Relaxed surfaces of LaGdC4 (Cmmm)

Miller indices refer to the conventional cell with roughly a = 5.5 Å, b = 6.4 Å, c = 5.4 Å. A slab's termination, or an adsorbate's site, needn't be the most stable one. Unless it was free, the lattice is the bulk crystal's, which may come from another functional.

A (010) slab (24 C, 6 Gd and 6 La atoms), relaxed in r2SCAN:
36
Lattice="7.6997 0 0 -0.0016 7.6997 0 0 0 23.3634" pbc="T T F"
C 7.679 7.664 7.822
C 3.832 7.667 7.984
C 4.206 3.307 8.238
C 3.457 4.328 8.249
La 1.897 2.028 8.456
C 7.303 3.307 8.524
C 0.361 4.326 8.545
La 5.768 5.607 8.455
Gd 5.747 1.552 8.617
Gd 1.916 6.082 8.631
C 7.681 7.669 9.101
C 3.833 7.665 9.265
C 5.75 1.84 10.946
C 1.887 1.949 10.948
C 5.781 5.685 10.948
C 1.916 5.8 10.959
La 3.833 3.816 11.531
Gd 7.684 3.818 11.506
Gd 3.831 7.666 11.692
La 7.681 7.669 11.669
C 5.766 1.947 12.241
C 1.931 1.833 12.251
C 1.898 5.686 12.253
C 5.734 5.799 12.251
C 7.681 3.816 13.933
C 3.833 3.814 14.097
Gd 5.767 2.228 14.57
Gd 1.897 5.397 14.581
C 4.211 0.472 14.666
La 1.918 1.75 14.743
La 5.745 5.872 14.743
C 3.453 7.153 14.67
C 7.307 0.473 14.947
C 0.356 7.152 14.958
C 7.681 3.81 15.215
C 3.83 3.809 15.376

A (010) slab with H added as an adsorbate (24 C, 6 Gd, 1 H and 6 La atoms, net moment 0.2 μB), relaxed in r2SCAN with the first 20 atoms held:
37
Lattice="7.6997 0 0 -0.0016 7.6997 0 0 0 23.3634" pbc="T T F"
C 7.679 7.664 6.572
C 3.832 7.667 6.734
C 4.206 3.307 6.988
C 3.457 4.328 6.999
La 1.897 2.028 7.206
La 5.768 5.607 7.205
C 7.303 3.307 7.274
C 0.361 4.326 7.295
Gd 5.747 1.552 7.367
Gd 1.916 6.082 7.381
C 7.681 7.669 7.851
C 3.833 7.665 8.015
C 5.75 1.84 9.696
C 1.887 1.949 9.698
C 5.781 5.685 9.698
C 1.916 5.8 9.709
La 3.833 3.816 10.281
Gd 7.684 3.818 10.256
Gd 3.831 7.666 10.442
La 7.681 7.669 10.419
C 1.931 1.828 10.997
C 5.736 1.919 10.988
C 1.917 5.703 10.998
C 5.728 5.819 10.996
C 7.669 3.828 12.686
C 3.879 3.796 12.79
Gd 5.728 2.25 13.317
Gd 1.938 5.362 13.345
C 7.305 0.468 13.45
La 1.904 1.802 13.468
La 5.734 5.87 13.465
C 0.357 7.157 13.556
C 3.448 7.176 13.593
C 4.193 0.492 13.719
C 7.626 3.825 13.967
C 3.729 3.851 14.134
H 4.415 3.552 14.964
